Relaxed structures from a DFT study of Mg on Hf's site in HfO2 (P21/c)

They can include metastable forms and reference structures, such as a clean host or a free molecule. Learned potentials proposed many of the starting structures, and made any amorphous part.

A periodic cell (Hf47MgO96), relaxed in HSE06:
144
Lattice="-4.2463 10.3485 -5.2284 4.2463 10.3485 5.2284 11.134 -5.1742 -5.2284" pbc="T T T"
Hf 7.68 7.593 -9.033
O 6.292 6.481 -7.995
O 6.635 3.872 -7.768
O 6.714 9.09 -7.735
O 8.529 1.678 -7.066
O 3.44 6.854 -7.06
Hf 5.114 2.816 -6.751
Hf -0.013 7.989 -6.751
Hf 5.172 7.921 -6.74
Hf 7.325 0.211 -6.322
Mg 7.275 5.155 -6.327
Hf 2.217 5.396 -6.316
Hf 2.228 10.558 -6.32
Hf 7.34 10.579 -6.319
O 8.467 6.834 -6.21
O 9.037 -0.887 -6.015
O 9.065 4.229 -5.964
O 3.898 4.277 -6.005
O 3.931 9.441 -6.021
O -1.21 9.469 -5.994
O 9.08 9.516 -6.016
O 10.891 -3.833 -5.384
O 0.638 6.507 -5.351
O 5.762 11.694 -5.35
O 5.759 1.307 -5.349
O 10.908 1.332 -5.346
O 5.771 6.513 -5.264
O 10.988 6.498 -5.332
O 0.64 11.674 -5.333
O 10.901 11.696 -5.334
O 6.2 3.812 -5.093
O 1.114 9.022 -5.107
O 6.252 9.053 -5.132
O 8.381 6.437 -4.809
O 8.093 0.921 -4.448
O 2.953 6.068 -4.438
O -2.207 11.236 -4.36
O 2.963 11.244 -4.444
O 8.087 11.262 -4.45
Hf 9.855 4.915 -4.203
Hf 4.684 4.975 -4.156
Hf 4.659 10.138 -4.156
Hf 9.767 -0.195 -4.137
Hf -0.468 10.143 -4.121
Hf 9.781 10.153 -4.125
Hf 9.814 15.305 -4.112
Hf 6.879 2.388 -3.708
Hf 12.042 2.361 -3.693
Hf 12.044 7.526 -3.695
Hf 1.77 7.551 -3.703
Hf 6.849 7.592 -3.734
Hf 1.766 12.719 -3.694
Hf 6.891 12.727 -3.7
Hf 12.009 12.739 -3.686
O 8.626 -1.698 -3.395
O 3.469 3.491 -3.375
O 8.547 3.593 -3.371
O -1.645 8.644 -3.401
O 3.483 8.651 -3.392
O 8.566 8.715 -3.377
O 3.457 13.851 -3.387
O 8.566 13.854 -3.393
O -1.71 13.703 -3.267
O 10.47 6.415 -2.752
O 5.328 1.259 -2.729
O 10.447 1.263 -2.734
O 0.219 6.425 -2.739
O 5.327 6.443 -2.7
O 0.177 11.615 -2.702
O 5.321 11.599 -2.733
O 10.447 11.589 -2.721
O 5.342 16.791 -2.732
O 5.806 -1.257 -2.496
O 0.677 3.918 -2.497
O 5.789 3.921 -2.479
O 10.934 3.9 -2.51
O 0.676 9.096 -2.495
O 5.819 9.071 -2.519
O 10.92 9.068 -2.494
O 0.655 14.261 -2.473
O 5.789 14.268 -2.498
O 7.734 6.717 -2.027
O 2.524 1.688 -1.813
O 7.66 1.695 -1.841
O 12.775 1.716 -1.82
O 2.528 6.866 -1.806
O 12.782 6.865 -1.831
O 2.529 12.045 -1.833
O 7.655 12.027 -1.838
O 2.535 17.21 -1.838
Hf -0.909 2.811 -1.555
Hf 9.357 7.954 -1.559
Hf 4.225 2.797 -1.519
Hf 9.346 2.821 -1.53
Hf -0.922 7.986 -1.523
Hf 4.236 7.959 -1.52
Hf 4.235 13.155 -1.524
Hf -0.852 13.166 -1.419
Hf 1.331 0.208 -1.081
Hf 1.331 5.395 -1.094
Hf 6.456 5.384 -1.092
Hf 11.591 5.381 -1.086
Hf 1.369 10.554 -1.095
Hf 6.471 10.56 -1.093
Hf 1.341 15.756 -1.073
O 13.3 4.285 -0.78
O 8.138 9.386 -0.766
O 3.065 9.459 -0.793
O 3.033 14.629 -0.784
O 2.998 4.23 -0.719
O 8.135 4.252 -0.746
O 4.869 6.471 -0.094
O 10.02 6.498 -0.13
O 4.903 11.67 -0.124
O 0.206 3.848 0.093
O 5.343 3.843 0.14
O 10.479 3.857 0.11
O 0.281 9.022 0.133
O 5.373 8.997 0.107
O 10.492 9.012 0.116
O 0.232 14.191 0.133
O 5.357 14.19 0.116
O 0.239 19.383 0.109
O 7.247 6.128 0.728
O 2.063 6.006 0.827
O 12.35 6.071 0.782
O 2.124 11.231 0.795
O 7.223 11.239 0.776
O 2.085 16.416 0.785
Hf 3.758 4.91 1.133
Hf 8.918 4.966 1.087
Hf 3.813 10.13 1.087
Hf 8.922 10.119 1.085
Hf 3.795 15.318 1.083
Hf 6.015 7.539 1.528
Hf 11.167 7.546 1.527
Hf 6.031 12.722 1.526
O 2.623 8.63 1.815
O 2.6 13.83 1.82
O 7.712 8.668 1.854
O 4.449 6.418 2.505
O 4.461 11.605 2.488
O 4.931 9.091 2.735
Hf 3.354 7.983 3.708

A periodic cell (Hf47MgO96, charge -2), relaxed in HSE06:
144
Lattice="-4.2463 10.3485 -5.2284 4.2463 10.3485 5.2284 11.134 -5.1742 -5.2284" pbc="T T T"
Hf 7.739 7.56 -8.894
O 6.249 6.379 -7.972
O 6.738 9.107 -7.766
O 6.686 3.892 -7.714
O 3.346 6.856 -7.067
O 8.527 1.71 -7.044
O 8.545 6.882 -7.04
Hf 5.113 2.803 -6.751
Mg 5.042 7.92 -6.811
Hf -0.007 7.975 -6.759
Hf 7.345 0.21 -6.308
Hf 2.228 5.413 -6.332
Hf 7.303 5.431 -6.313
Hf 2.278 10.529 -6.302
Hf 7.296 10.503 -6.323
O 9.069 -0.862 -6.046
O 3.927 4.287 -6.02
O 9.048 4.3 -6.024
O -1.206 9.468 -6.024
O 3.948 9.487 -6.01
O 9.071 9.477 -6.03
O 10.888 -3.841 -5.35
O 5.763 1.329 -5.347
O 10.905 1.341 -5.343
O 0.635 6.503 -5.341
O 5.789 6.498 -5.302
O 10.907 6.511 -5.345
O 0.645 11.677 -5.342
O 5.77 11.696 -5.344
O 10.902 11.684 -5.342
O 6.247 3.837 -5.113
O 1.111 9.011 -5.11
O 6.338 9.093 -5.025
O 8.083 0.888 -4.433
O 2.944 6.041 -4.419
O 8.114 6.081 -4.438
O -2.172 11.23 -4.432
O 2.961 11.233 -4.419
O 8.111 11.251 -4.438
Hf 4.69 4.991 -4.157
Hf 4.682 10.092 -4.183
Hf 9.791 -0.255 -4.106
Hf 9.791 4.962 -4.15
Hf -0.459 10.144 -4.15
Hf 9.79 10.134 -4.144
Hf 9.808 15.311 -4.124
Hf 6.899 2.371 -3.704
Hf 12.014 2.356 -3.693
Hf 1.773 7.543 -3.701
Hf 12.025 7.549 -3.699
Hf 6.883 7.56 -3.728
Hf 1.777 12.714 -3.708
Hf 6.903 12.709 -3.71
Hf 12.025 12.722 -3.694
O 8.598 -1.699 -3.468
O 3.496 3.464 -3.413
O 8.611 3.477 -3.409
O -1.636 8.638 -3.413
O 3.477 8.634 -3.394
O 8.632 8.639 -3.404
O -1.624 13.801 -3.416
O 3.489 13.817 -3.412
O 8.613 13.817 -3.404
O 5.331 1.262 -2.743
O 10.43 1.263 -2.726
O 0.199 6.427 -2.73
O 5.318 6.438 -2.71
O 10.462 6.428 -2.73
O 0.21 11.603 -2.729
O 5.336 11.602 -2.733
O 10.46 11.594 -2.727
O 5.271 16.78 -2.734
O 5.79 -1.253 -2.5
O 0.682 3.919 -2.503
O 5.808 3.931 -2.502
O 10.932 3.916 -2.499
O 0.674 9.094 -2.494
O 5.791 9.078 -2.471
O 10.944 9.085 -2.495
O 0.686 14.268 -2.499
O 5.808 14.27 -2.504
O 2.523 1.705 -1.819
O 7.637 1.731 -1.814
O 12.76 1.692 -1.823
O 2.509 6.883 -1.809
O 7.647 6.88 -1.82
O 12.775 6.885 -1.817
O 7.648 12.046 -1.821
O 2.519 12.061 -1.811
O 2.507 17.239 -1.81
Hf -0.891 2.808 -1.527
Hf 4.245 2.795 -1.535
Hf 9.363 2.803 -1.525
Hf -0.901 7.986 -1.519
Hf 4.228 7.974 -1.52
Hf 9.359 7.975 -1.524
Hf 4.243 13.148 -1.534
Hf -0.894 13.154 -1.531
Hf 1.33 0.221 -1.075
Hf 1.325 5.387 -1.082
Hf 6.462 5.399 -1.09
Hf 11.588 5.39 -1.084
Hf 1.334 10.564 -1.085
Hf 6.453 10.56 -1.094
Hf 1.333 15.737 -1.084
O 3.051 4.293 -0.801
O 8.174 4.303 -0.797
O 13.301 4.291 -0.804
O 3.044 9.471 -0.787
O 8.163 9.461 -0.793
O 3.05 14.647 -0.804
O 4.884 6.505 -0.107
O 10.017 6.501 -0.119
O 4.885 11.668 -0.119
O 0.237 3.839 0.097
O 5.367 3.841 0.112
O 10.493 3.848 0.114
O 0.238 9.023 0.118
O 5.356 9.015 0.13
O 10.479 9.025 0.11
O 0.246 14.195 0.117
O 5.35 14.171 0.117
O 0.235 19.367 0.125
O 2.079 6.045 0.798
O 12.336 6.037 0.785
O 7.197 6.056 0.8
O 2.078 11.225 0.804
O 7.204 11.227 0.791
O 2.079 16.396 0.801
Hf 3.789 4.947 1.085
Hf 8.924 4.968 1.088
Hf 3.791 10.131 1.096
Hf 8.925 10.13 1.089
Hf 3.799 15.304 1.082
Hf 6.013 7.546 1.536
Hf 6.032 12.723 1.525
Hf 11.192 7.547 1.561
O 2.602 8.63 1.813
O 7.717 8.651 1.823
O 2.613 13.808 1.809
O 4.443 6.424 2.501
O 4.453 11.606 2.498
O 4.909 9.09 2.74
Hf 3.329 7.965 3.704

A periodic cell (Hf47MgO96), relaxed in DD-r2SCAN (22% exact exchange):
144
Lattice="-4.2408 10.328 -5.2028 4.2408 10.328 5.2028 11.0645 -5.164 -5.2028" pbc="T T T"
Hf 7.619 7.58 -8.987
O 6.236 6.468 -7.948
O 6.589 3.87 -7.734
O 6.667 9.076 -7.701
O 8.456 1.697 -7.017
O 3.39 6.862 -7.011
Hf 5.075 2.812 -6.719
Hf 5.129 7.906 -6.707
Hf -0.029 7.973 -6.718
Hf 7.272 0.211 -6.293
Mg 7.223 5.154 -6.302
Hf 2.187 5.385 -6.287
Hf 2.199 10.537 -6.291
Hf 7.287 10.557 -6.291
O 8.395 6.843 -6.176
O 8.991 -0.863 -6.005
O 9.017 4.246 -5.959
O 3.876 4.288 -5.994
O 3.908 9.442 -6.008
O -1.208 9.472 -5.982
O 9.032 9.516 -6.005
O 10.817 -3.823 -5.352
O 5.711 1.309 -5.32
O 10.834 1.335 -5.317
O 0.615 6.499 -5.321
O 10.914 6.49 -5.305
O 0.617 11.656 -5.304
O 5.714 11.675 -5.321
O 10.827 11.677 -5.305
O 5.723 6.504 -5.239
O 6.166 3.808 -5.075
O 1.102 9.005 -5.089
O 6.213 9.036 -5.111
O 8.314 6.413 -4.783
O 8.032 0.906 -4.413
O 2.916 6.04 -4.402
O 2.925 11.208 -4.408
O 8.024 11.224 -4.415
O -2.217 11.201 -4.327
Hf 9.797 4.913 -4.187
Hf 9.713 -0.189 -4.118
Hf 4.653 4.97 -4.138
Hf -0.474 10.129 -4.103
Hf 4.628 10.124 -4.135
Hf 9.726 10.139 -4.107
Hf 9.759 15.281 -4.092
Hf 6.834 2.39 -3.693
Hf 11.973 2.363 -3.677
Hf 1.751 7.542 -3.686
Hf 11.975 7.517 -3.679
Hf 6.806 7.581 -3.719
Hf 1.748 12.701 -3.677
Hf 6.848 12.707 -3.684
Hf 11.941 12.72 -3.67
O 8.59 -1.71 -3.398
O 3.456 3.469 -3.376
O 8.505 3.579 -3.369
O -1.629 8.609 -3.406
O 3.471 8.618 -3.393
O 8.528 8.684 -3.378
O 3.444 13.81 -3.385
O 8.531 13.809 -3.396
O -1.701 13.668 -3.264
O 5.289 1.257 -2.713
O 10.383 1.262 -2.718
O 0.205 6.414 -2.722
O 5.289 6.431 -2.685
O 10.407 6.403 -2.739
O 0.165 11.594 -2.687
O 5.283 11.577 -2.716
O 10.384 11.567 -2.705
O 5.303 16.759 -2.715
O 5.779 -1.25 -2.49
O 0.674 3.916 -2.491
O 5.76 3.918 -2.473
O 10.88 3.897 -2.504
O 0.675 9.084 -2.489
O 5.79 9.059 -2.51
O 10.868 9.055 -2.489
O 0.652 14.236 -2.468
O 5.762 14.244 -2.492
O 7.686 6.715 -2.008
O 2.495 1.706 -1.79
O 7.607 1.711 -1.819
O 12.695 1.735 -1.797
O 2.498 6.873 -1.782
O 12.701 6.875 -1.806
O 2.5 12.044 -1.807
O 7.603 12.022 -1.815
O 2.505 17.197 -1.811
Hf 9.311 7.938 -1.554
Hf -0.906 2.804 -1.547
Hf 4.203 2.791 -1.513
Hf 9.3 2.815 -1.523
Hf 4.213 7.943 -1.512
Hf -0.918 7.971 -1.519
Hf 4.214 13.129 -1.516
Hf -0.849 13.139 -1.416
Hf 1.321 0.207 -1.078
Hf 1.32 5.384 -1.09
Hf 6.42 5.372 -1.087
Hf 11.532 5.37 -1.084
Hf 1.359 10.533 -1.092
Hf 6.436 10.539 -1.089
Hf 1.331 15.723 -1.069
O 8.105 4.259 -0.755
O 13.249 4.299 -0.796
O 8.107 9.383 -0.777
O 3.064 9.464 -0.808
O 3.031 14.622 -0.798
O 2.995 4.242 -0.732
O 4.839 6.462 -0.09
O 9.967 6.489 -0.127
O 4.874 11.651 -0.119
O 0.213 3.84 0.087
O 5.325 3.837 0.134
O 10.438 3.85 0.104
O 0.286 9.005 0.124
O 5.354 8.979 0.102
O 10.449 8.995 0.109
O 0.24 14.164 0.126
O 5.34 14.163 0.109
O 0.247 19.345 0.102
O 7.204 6.103 0.738
O 2.041 5.979 0.838
O 12.281 6.043 0.794
O 2.102 11.19 0.808
O 7.178 11.202 0.787
O 2.064 16.365 0.799
Hf 3.746 4.908 1.126
Hf 8.882 4.961 1.081
Hf 3.801 10.115 1.081
Hf 8.885 10.105 1.079
Hf 3.782 15.294 1.078
Hf 5.989 7.531 1.521
Hf 11.117 7.537 1.517
Hf 6.006 12.703 1.517
O 2.632 8.595 1.786
O 7.692 8.637 1.83
O 2.61 13.784 1.793
O 4.429 6.406 2.497
O 4.441 11.583 2.48
O 4.922 9.078 2.716
Hf 3.351 7.966 3.689

A periodic cell (Hf47MgO96, charge -2), relaxed in DD-r2SCAN (22% exact exchange):
144
Lattice="-4.2408 10.328 -5.2028 4.2408 10.328 5.2028 11.0645 -5.164 -5.2028" pbc="T T T"
Hf 7.673 7.549 -8.85
O 6.187 6.369 -7.926
O 6.638 3.889 -7.681
O 6.687 9.093 -7.73
O 8.451 1.728 -6.993
O 3.297 6.866 -7.014
O 8.471 6.887 -6.989
Mg 5.003 7.904 -6.779
Hf 5.071 2.796 -6.717
Hf -0.025 7.957 -6.725
Hf 7.29 0.208 -6.277
Hf 2.199 5.402 -6.301
Hf 7.247 5.418 -6.282
Hf 2.248 10.506 -6.274
Hf 7.243 10.482 -6.292
O 9.023 -0.838 -6.035
O 3.905 4.299 -6.007
O 9 4.311 -6.011
O -1.203 9.469 -6.012
O 3.928 9.487 -6.002
O 9.024 9.479 -6.017
O 10.813 -3.83 -5.318
O 5.714 1.33 -5.316
O 10.829 1.34 -5.311
O 0.61 6.494 -5.309
O 5.74 6.489 -5.273
O 10.833 6.501 -5.314
O 0.621 11.657 -5.312
O 5.722 11.676 -5.313
O 10.829 11.663 -5.311
O 6.208 3.829 -5.092
O 1.098 8.993 -5.091
O 6.298 9.072 -5.007
O 8.018 0.867 -4.392
O 2.903 6.01 -4.38
O 8.048 6.049 -4.397
O -2.186 11.191 -4.394
O 2.921 11.189 -4.381
O 8.047 11.211 -4.399
Hf 4.65 10.075 -4.164
Hf 9.735 -0.249 -4.086
Hf 4.657 4.986 -4.136
Hf 9.734 4.956 -4.129
Hf -0.467 10.128 -4.129
Hf 9.733 10.118 -4.123
Hf 9.75 15.286 -4.103
Hf 6.853 2.371 -3.685
Hf 11.945 2.357 -3.676
Hf 1.752 7.533 -3.683
Hf 6.838 7.549 -3.71
Hf 11.955 7.539 -3.681
Hf 1.758 12.693 -3.691
Hf 6.857 12.689 -3.692
Hf 11.955 12.701 -3.676
O 8.567 -1.72 -3.474
O 3.483 3.438 -3.414
O 8.574 3.45 -3.41
O -1.624 8.602 -3.413
O 3.464 8.6 -3.394
O 8.593 8.604 -3.405
O -1.614 13.757 -3.415
O 3.477 13.77 -3.414
O 8.576 13.771 -3.404
O 5.292 1.257 -2.723
O 10.367 1.26 -2.708
O 0.184 6.414 -2.711
O 5.278 6.424 -2.692
O 10.398 6.415 -2.712
O 0.196 11.58 -2.711
O 5.296 11.576 -2.715
O 10.396 11.571 -2.708
O 5.233 16.744 -2.716
O 5.762 -1.248 -2.494
O 0.678 3.914 -2.496
O 5.779 3.926 -2.494
O 10.879 3.912 -2.492
O 0.671 9.08 -2.488
O 5.763 9.062 -2.464
O 10.89 9.071 -2.488
O 0.683 14.243 -2.492
O 5.78 14.244 -2.497
O 2.493 1.722 -1.793
O 7.581 1.749 -1.786
O 12.681 1.71 -1.797
O 2.478 6.89 -1.783
O 7.591 6.887 -1.793
O 12.694 6.893 -1.79
O 7.591 12.043 -1.794
O 2.489 12.057 -1.786
O 2.477 17.225 -1.784
Hf -0.89 2.8 -1.518
Hf 4.223 2.787 -1.527
Hf 9.315 2.796 -1.517
Hf -0.899 7.968 -1.511
Hf 4.205 7.957 -1.512
Hf 9.311 7.957 -1.516
Hf -0.892 13.126 -1.524
Hf 4.221 13.12 -1.526
Hf 1.319 0.219 -1.07
Hf 1.315 5.374 -1.077
Hf 6.426 5.386 -1.085
Hf 11.527 5.377 -1.079
Hf 1.324 10.541 -1.081
Hf 6.418 10.537 -1.089
Hf 1.323 15.704 -1.079
O 3.047 4.305 -0.813
O 8.147 4.316 -0.811
O 13.249 4.304 -0.818
O 3.041 9.473 -0.8
O 8.136 9.463 -0.807
O 3.047 14.638 -0.817
O 4.855 6.495 -0.101
O 9.963 6.492 -0.113
O 4.855 11.648 -0.113
O 0.243 3.83 0.093
O 5.348 3.833 0.107
O 10.449 3.839 0.108
O 0.245 9.004 0.112
O 5.337 8.997 0.124
O 10.436 9.006 0.105
O 5.332 14.144 0.111
O 0.252 14.165 0.111
O 0.241 19.328 0.119
O 2.058 6.016 0.81
O 7.151 6.025 0.813
O 12.262 6.004 0.799
O 2.057 11.184 0.818
O 7.158 11.186 0.804
O 2.058 16.345 0.814
Hf 3.775 4.941 1.081
Hf 8.886 4.963 1.083
Hf 3.778 10.115 1.092
Hf 8.887 10.114 1.084
Hf 3.787 15.278 1.077
Hf 5.987 7.535 1.528
Hf 6.007 12.702 1.517
Hf 11.143 7.536 1.554
O 2.61 8.595 1.788
O 7.699 8.615 1.797
O 2.62 13.762 1.783
O 4.423 6.41 2.494
O 4.433 11.582 2.491
O 4.901 9.076 2.721
Hf 3.326 7.947 3.687

A periodic cell (Hf47MgO96), relaxed in r2SCAN:
144
Lattice="-4.2421 10.3633 -5.2226 4.2421 10.3633 5.2226 11.0983 -5.1817 -5.2226" pbc="T T T"
Hf 7.648 7.602 -9.023
O 6.264 6.487 -7.978
O 6.62 3.883 -7.761
O 6.699 9.107 -7.728
O 8.487 1.704 -7.04
O 3.41 6.888 -7.035
Hf 5.099 2.826 -6.744
Hf 5.154 7.938 -6.731
Hf -0.017 8.006 -6.742
Hf 7.296 0.217 -6.319
Mg 7.248 5.179 -6.325
Hf 2.201 5.409 -6.313
Hf 2.213 10.578 -6.316
Hf 7.312 10.599 -6.317
O 8.417 6.878 -6.198
O 9.021 -0.864 -6.031
O 3.894 4.305 -6.02
O 9.049 4.263 -5.986
O -1.202 9.505 -6.008
O 3.926 9.476 -6.035
O 9.063 9.553 -6.032
O 10.846 -3.836 -5.376
O 5.73 1.316 -5.342
O 10.864 1.34 -5.34
O 0.621 6.522 -5.344
O 5.739 6.527 -5.262
O 10.945 6.512 -5.327
O 0.624 11.696 -5.326
O 5.732 11.717 -5.343
O 10.858 11.719 -5.327
O 6.192 3.822 -5.092
O 1.116 9.036 -5.106
O 6.24 9.068 -5.128
O 8.338 6.424 -4.781
O 8.058 0.908 -4.426
O 2.93 6.059 -4.416
O 2.94 11.245 -4.421
O 8.05 11.262 -4.429
O -2.214 11.239 -4.341
Hf 9.832 4.922 -4.201
Hf 4.671 4.982 -4.151
Hf 9.742 -0.195 -4.133
Hf -0.468 10.16 -4.117
Hf 4.646 10.154 -4.149
Hf 9.756 10.169 -4.122
Hf 9.789 15.328 -4.107
Hf 6.853 2.392 -3.708
Hf 12.006 2.365 -3.692
Hf 12.007 7.537 -3.694
Hf 1.758 7.563 -3.703
Hf 6.824 7.604 -3.734
Hf 1.755 12.739 -3.692
Hf 6.867 12.745 -3.7
Hf 11.972 12.759 -3.686
O 8.614 -1.717 -3.415
O 3.469 3.479 -3.392
O 8.53 3.588 -3.388
O -1.63 8.637 -3.422
O 3.483 8.646 -3.409
O 8.552 8.714 -3.395
O 3.457 13.855 -3.403
O 8.554 13.856 -3.413
O -1.701 13.713 -3.277
O 10.432 6.423 -2.75
O 5.302 1.261 -2.725
O 10.408 1.265 -2.73
O 0.207 6.435 -2.735
O 5.301 6.452 -2.699
O 0.166 11.633 -2.699
O 5.295 11.616 -2.729
O 10.408 11.606 -2.718
O 5.316 16.816 -2.728
O 5.8 -1.254 -2.498
O 0.684 3.93 -2.498
O 5.781 3.932 -2.48
O 10.914 3.91 -2.511
O 0.684 9.115 -2.497
O 5.811 9.091 -2.518
O 10.901 9.087 -2.496
O 0.662 14.285 -2.474
O 5.783 14.294 -2.499
O 7.705 6.743 -2.01
O 2.505 1.713 -1.795
O 7.628 1.719 -1.822
O 12.728 1.743 -1.801
O 2.508 6.897 -1.786
O 12.735 6.899 -1.81
O 2.51 12.086 -1.811
O 7.624 12.064 -1.819
O 2.514 17.259 -1.815
Hf -0.904 2.82 -1.552
Hf 9.338 7.971 -1.558
Hf 4.217 2.805 -1.516
Hf 9.326 2.83 -1.527
Hf -0.915 8.003 -1.524
Hf 4.227 7.975 -1.517
Hf 4.228 13.179 -1.521
Hf -0.848 13.188 -1.418
Hf 1.324 0.213 -1.084
Hf 1.323 5.407 -1.096
Hf 6.434 5.396 -1.093
Hf 11.558 5.393 -1.09
Hf 1.362 10.574 -1.099
Hf 6.451 10.58 -1.095
Hf 1.334 15.782 -1.075
O 8.125 4.277 -0.763
O 13.279 4.315 -0.802
O 8.127 9.418 -0.784
O 3.072 9.497 -0.814
O 3.039 14.674 -0.805
O 3.002 4.258 -0.737
O 4.847 6.485 -0.093
O 9.987 6.513 -0.129
O 4.882 11.692 -0.122
O 5.341 3.849 0.138
O 0.217 3.853 0.088
O 10.465 3.863 0.106
O 0.293 9.033 0.127
O 5.371 9.009 0.104
O 10.477 9.026 0.112
O 0.244 14.211 0.129
O 5.356 14.21 0.111
O 0.25 19.411 0.105
O 7.22 6.121 0.746
O 2.046 5.997 0.845
O 12.309 6.063 0.8
O 2.107 11.226 0.815
O 7.195 11.24 0.792
O 2.068 16.419 0.805
Hf 3.753 4.918 1.134
Hf 8.902 4.973 1.086
Hf 3.81 10.145 1.086
Hf 8.905 10.134 1.085
Hf 3.791 15.341 1.083
Hf 5.998 7.551 1.525
Hf 11.138 7.558 1.52
Hf 6.016 12.741 1.521
O 2.634 8.623 1.79
O 7.707 8.665 1.832
O 2.612 13.83 1.796
O 4.432 6.427 2.503
O 4.444 11.622 2.487
O 4.933 9.11 2.728
Hf 3.355 7.999 3.705

A periodic cell (Hf47MgO96, charge -2), relaxed in r2SCAN:
144
Lattice="-4.2421 10.3633 -5.2226 4.2421 10.3633 5.2226 11.0983 -5.1817 -5.2226" pbc="T T T"
Hf 7.704 7.57 -8.886
O 6.209 6.392 -7.957
O 6.717 9.122 -7.757
O 6.67 3.904 -7.708
O 8.484 1.734 -7.017
O 3.318 6.89 -7.04
O 8.503 6.911 -7.013
Mg 5.031 7.933 -6.803
Hf 5.095 2.811 -6.741
Hf -0.012 7.989 -6.749
Hf 7.315 0.214 -6.303
Hf 2.212 5.426 -6.327
Hf 7.273 5.44 -6.307
Hf 2.263 10.546 -6.298
Hf 7.266 10.522 -6.318
O 9.051 -0.842 -6.06
O 3.922 4.314 -6.033
O 9.029 4.326 -6.036
O -1.198 9.502 -6.037
O 3.945 9.52 -6.025
O 9.052 9.511 -6.042
O 10.844 -3.842 -5.339
O 5.732 1.335 -5.338
O 10.859 1.346 -5.333
O 0.617 6.516 -5.332
O 5.759 6.512 -5.296
O 10.863 6.524 -5.336
O 0.627 11.697 -5.334
O 5.74 11.716 -5.335
O 10.859 11.704 -5.333
O 6.235 3.841 -5.11
O 1.112 9.023 -5.108
O 6.321 9.1 -5.028
O 8.045 0.87 -4.408
O 2.92 6.032 -4.396
O 8.075 6.069 -4.411
O -2.183 11.229 -4.408
O 2.936 11.228 -4.395
O 8.073 11.248 -4.412
Hf 4.668 10.105 -4.178
Hf 9.765 -0.255 -4.101
Hf 4.676 4.998 -4.15
Hf 9.764 4.968 -4.142
Hf 9.764 10.148 -4.137
Hf -0.459 10.159 -4.143
Hf 9.781 15.332 -4.117
Hf 6.873 2.374 -3.701
Hf 11.976 2.359 -3.691
Hf 1.76 7.553 -3.699
Hf 6.858 7.571 -3.726
Hf 11.986 7.559 -3.697
Hf 1.765 12.731 -3.706
Hf 6.877 12.727 -3.708
Hf 11.987 12.74 -3.692
O 8.588 -1.724 -3.487
O 3.495 3.451 -3.429
O 8.598 3.462 -3.425
O -1.624 8.632 -3.428
O 3.476 8.629 -3.409
O 8.617 8.632 -3.421
O -1.615 13.804 -3.43
O 3.489 13.817 -3.429
O 8.6 13.818 -3.419
O 5.305 1.261 -2.736
O 10.392 1.262 -2.72
O 0.186 6.435 -2.723
O 5.292 6.446 -2.705
O 10.422 6.436 -2.724
O 0.196 11.619 -2.723
O 5.309 11.616 -2.728
O 10.421 11.61 -2.721
O 5.245 16.801 -2.728
O 5.782 -1.252 -2.501
O 0.687 3.928 -2.503
O 5.8 3.941 -2.502
O 10.911 3.925 -2.499
O 0.68 9.111 -2.495
O 5.784 9.094 -2.473
O 10.922 9.103 -2.495
O 0.691 14.292 -2.5
O 5.8 14.294 -2.504
O 2.503 1.729 -1.798
O 12.714 1.715 -1.801
O 7.603 1.755 -1.791
O 2.489 6.913 -1.788
O 7.613 6.912 -1.797
O 12.728 6.917 -1.795
O 2.5 12.098 -1.79
O 7.613 12.085 -1.799
O 2.488 17.284 -1.788
Hf -0.888 2.815 -1.522
Hf 4.237 2.802 -1.531
Hf 9.34 2.81 -1.521
Hf -0.896 8 -1.515
Hf 4.219 7.989 -1.516
Hf 9.337 7.989 -1.52
Hf -0.89 13.176 -1.527
Hf 4.235 13.17 -1.53
Hf 1.323 0.224 -1.076
Hf 1.318 5.398 -1.083
Hf 6.441 5.409 -1.091
Hf 11.554 5.401 -1.085
Hf 1.327 10.582 -1.086
Hf 6.432 10.578 -1.095
Hf 1.326 15.763 -1.085
O 3.054 4.319 -0.818
O 8.165 4.331 -0.816
O 13.279 4.319 -0.823
O 3.047 9.505 -0.806
O 8.154 9.496 -0.813
O 3.054 14.688 -0.823
O 4.862 6.518 -0.105
O 9.983 6.515 -0.115
O 4.863 11.689 -0.116
O 0.247 3.843 0.096
O 5.364 3.845 0.109
O 10.476 3.851 0.111
O 0.25 9.034 0.115
O 5.353 9.027 0.126
O 10.463 9.037 0.108
O 0.256 14.213 0.114
O 5.347 14.191 0.114
O 0.245 19.394 0.122
O 2.064 6.036 0.816
O 7.167 6.045 0.818
O 12.292 6.025 0.805
O 2.063 11.222 0.823
O 7.175 11.224 0.809
O 2.064 16.401 0.819
Hf 3.784 4.953 1.087
Hf 8.906 4.974 1.089
Hf 3.786 10.145 1.098
Hf 8.907 10.144 1.09
Hf 3.795 15.326 1.083
Hf 5.997 7.555 1.532
Hf 6.017 12.74 1.521
Hf 11.163 7.557 1.557
O 2.611 8.624 1.792
O 7.712 8.644 1.801
O 2.621 13.809 1.788
O 4.426 6.431 2.501
O 4.436 11.621 2.498
O 4.912 9.107 2.734
Hf 3.329 7.979 3.702
